Relaxed structures: Fm-3m GeTe(111) on P63/mmc InSe(0001)

2 cells of GeTe(111) on 2 of InSe(0001), with [10-1] along [11-20]; the film is strained by −4.2% and −4.2% in the plane and +4.0% along its normal. The learned potential PET-MAD placed the film on the substrate, for up to three pairs of terminations. DFT then relaxed up to 6 Å on each side of the interface, with the rest of the substrate held and the rest of the film rigid, and the same atoms of each slab alone.

The strained slab of Fm-3m GeTe(111) alone (14 Ge and 14 Te atoms), relaxed in r2SCAN+rVV10:
28
Lattice="4.0256 0 0 0 6.9726 0 0 0 38.4" pbc="T T F"
Ge 4.011 6.887 7.063
Te 1.998 1.188 8.42
Te 4.011 4.519 8.448
Ge 1.998 5.689 10.015
Ge 4.011 2.246 10.527
Te 1.999 3.482 12.021
Te 4.011 6.894 12.112
Ge 1.998 1.087 13.844
Ge 4.011 4.573 13.844
Te 4.011 2.249 15.629
Te 1.998 5.735 15.629
Ge 1.998 3.411 17.414
Ge 4.011 6.897 17.414
Te 1.998 1.087 19.199
Te 4.011 4.573 19.199
Ge 4.011 2.249 20.984
Ge 1.998 5.735 20.984
Te 1.998 3.411 22.77
Te 4.011 6.897 22.77
Ge 1.998 1.087 24.555
Ge 4.011 4.573 24.555
Te 4.014 2.225 26.29
Te 1.998 5.7 26.41
Ge 4.012 6.959 27.92
Ge 1.999 3.424 28.404
Te 4.014 4.558 29.973
Te 2.001 1 30.066
Ge 4.013 2.258 31.464
